Relaxed crystal structures

HgPtTe (F-43m), relaxed in r2SCAN+rVV10:
{"group": "F-43m", "cell": {"a": 6.511}, "sites": [["Hg", "4a", 0, 0, 0], ["Te", "4b", 0.5, 0.5, 0.5], ["Pt", "4c", 0.25, 0.25, 0.25]]}

Hg3Au2Te4 (I-42m), relaxed in r2SCAN+rVV10:
{"group": "I-42m", "cell": {"a": 6.503, "c": 14.347}, "sites": [["Au", "4e", 0, 0, 0.0971], ["Hg", "2b", 0, 0, 0.5], ["Hg", "4d", 0, 0.5, 0.25], ["Te", "8i", 0.2736, 0.2736, 0.1347]]}

Hg2ZnAu2Te4 (I-42m), relaxed in r2SCAN+rVV10:
{"group": "I-42m", "cell": {"a": 6.373, "c": 13.993}, "sites": [["Au", "4e", 0, 0, 0.0985], ["Zn", "2b", 0, 0, 0.5], ["Hg", "4d", 0, 0.5, 0.25], ["Te", "8i", 0.2826, 0.2826, 0.1286]]}

PbHg2Te4 (I-4), relaxed in r2SCAN+rVV10:
{"group": "I-4", "cell": {"a": 6.28, "c": 12.449}, "sites": [["Pb", "2a", 0, 0, 0], ["Hg", "2b", 0, 0, 0.5], ["Hg", "2c", 0, 0.5, 0.25], ["Te", "8g", 0.2851, 0.2198, 0.1432]]}

Hg2PoTe (I-42d), relaxed in r2SCAN+rVV10:
{"group": "I-42d", "cell": {"a": 6.629, "c": 13.23}, "sites": [["Te", "4a", 0, 0, 0], ["Po", "4b", 0, 0, 0.5], ["Hg", "8d", 0.2399, 0.25, 0.125]]}
